Relaxed structures: In0.5Ga0.5As0.5P0.5/In0.375Al0.5625Ga0.0625As0.125P0.875 on GaAs(001)

Each layer is strained to the substrate's lattice, and an alloy is one quasirandom cell.

Bulk In0.375Al0.5625Ga0.0625As0.125P0.875, strained in its (001) plane (9 Al, 2 As, 1 Ga, 6 In and 14 P atoms), relaxed in r2SCAN+rVV10:
32
Lattice="7.9917 0 0 0 7.9917 0 0 0 11.251" pbc="T T T"
Al 3.961 3.956 0.647
In 0.04 0.033 0.664
Al 3.958 0.034 0.652
In 0.032 3.958 0.652
P 5.89 0.012 2.008
P 5.889 3.985 2.007
P 2.107 0.12 2.121
P 2.102 3.876 2.122
In 2.066 6.002 3.517
In 5.921 5.995 3.529
Al 2.033 1.991 3.558
In 5.963 1.999 3.571
P 0.116 1.994 4.976
P 3.879 1.994 5.027
As 0.005 6 5.084
P 3.986 6.004 5.141
Al 3.967 0.035 6.382
Ga 0.041 0.074 6.41
Al 0.081 3.925 6.381
Al 3.923 3.969 6.35
P 5.979 0.115 7.66
As 5.979 3.88 7.656
P 2.024 0.008 7.772
P 2.022 3.99 7.776
Al 2.033 1.994 9.101
Al 5.954 1.957 9.13
Al 2.03 5.998 9.102
In 5.951 6.031 9.122
P 0.004 1.988 10.331
P 0.11 5.998 10.442
P 3.984 1.988 10.507
P 3.872 5.996 10.618

A superlattice of the two layers (12 Al, 15 As, 13 Ga, 23 In and 33 P atoms), relaxed in r2SCAN:
96
Lattice="7.9917 0 0 0 7.9917 0 0 0 34.4756" pbc="T T T"
Ga 4.001 0.036 0.734
In 7.981 0.085 0.74
Ga 7.941 3.893 0.722
Ga 4.037 3.956 0.752
P 5.995 3.869 2.106
As 1.983 3.968 2.071
As 2.102 0.015 2.208
As 5.884 0.12 2.256
In 5.989 5.903 3.623
Ga 5.95 2.095 3.677
In 1.993 5.943 3.727
In 2.035 2.042 3.783
P 7.851 2.023 5.063
P 4.132 2.127 5.196
P 7.956 5.979 5.18
As 4.025 5.87 5.317
In 7.89 0.039 6.618
In 4.077 0.082 6.683
Ga 4.045 3.906 6.734
In 7.95 3.962 6.672
P 2.088 3.871 8.053
As 1.966 0.122 8.17
P 5.907 3.977 8.177
P 6.008 0.01 8.294
Ga 6.011 2.033 9.546
In 2.031 5.911 9.544
Ga 5.959 5.955 9.51
Ga 1.973 2.091 9.581
P 7.97 2.127 10.875
As 4.011 2.018 10.963
As 7.87 5.863 10.982
As 4.116 5.979 11.081
In 7.953 0.075 12.345
Ga 4.044 0.042 12.395
Ga 7.887 3.906 12.42
Ga 4.08 3.954 12.446
As 1.99 3.975 13.703
As 2.093 0.012 13.789
As 5.906 0.114 13.933
P 5.978 3.872 13.865
In 5.971 5.933 15.349
In 2.018 5.963 15.346
In 2.054 2.023 15.388
Ga 5.941 2.056 15.391
P 7.894 2.016 16.697
P 0.008 5.985 16.818
P 4.096 2.03 16.903
As 3.985 5.977 17.034
In 7.979 0.044 18.255
Al 4.012 0.093 18.293
Al 4.002 3.914 18.344
In 0.006 3.96 18.288
P 5.901 0.029 19.683
P 2.093 0.141 19.683
P 2.091 3.869 19.738
P 5.909 3.977 19.701
In 2.068 6.02 21.097
Al 2.026 1.984 21.166
In 5.98 1.998 21.246
In 5.926 6.003 21.177
P 0.135 1.991 22.609
P 3.866 1.991 22.643
As 0.027 6.003 22.693
P 3.969 6.009 22.748
Al 3.963 0.034 23.989
Ga 0.05 0.069 24.021
Al 0.092 3.929 23.99
Al 3.916 3.972 23.953
P 5.983 0.114 25.251
As 5.981 3.882 25.251
P 2.025 0.007 25.372
P 2.023 3.992 25.379
Al 2.03 1.991 26.686
Al 5.96 1.952 26.718
Al 2.027 6.002 26.688
In 5.956 6.034 26.712
P 0.012 1.982 27.919
P 0.117 6.004 28.03
P 3.979 1.977 28.074
P 3.867 6.008 28.184
Al 3.958 3.958 29.424
In 0.065 0.033 29.511
Al 3.945 0.033 29.48
In 0.049 3.959 29.479
P 5.887 0.007 30.803
P 5.873 3.987 30.766
P 2.137 3.877 30.923
P 2.122 0.112 30.995
In 5.93 2.012 32.322
In 5.895 5.979 32.293
Al 2.06 2.026 32.387
In 2.095 5.963 32.37
P 0.076 2.091 33.684
As 7.957 5.894 33.826
P 3.918 2.003 33.861
P 4.033 5.989 33.983
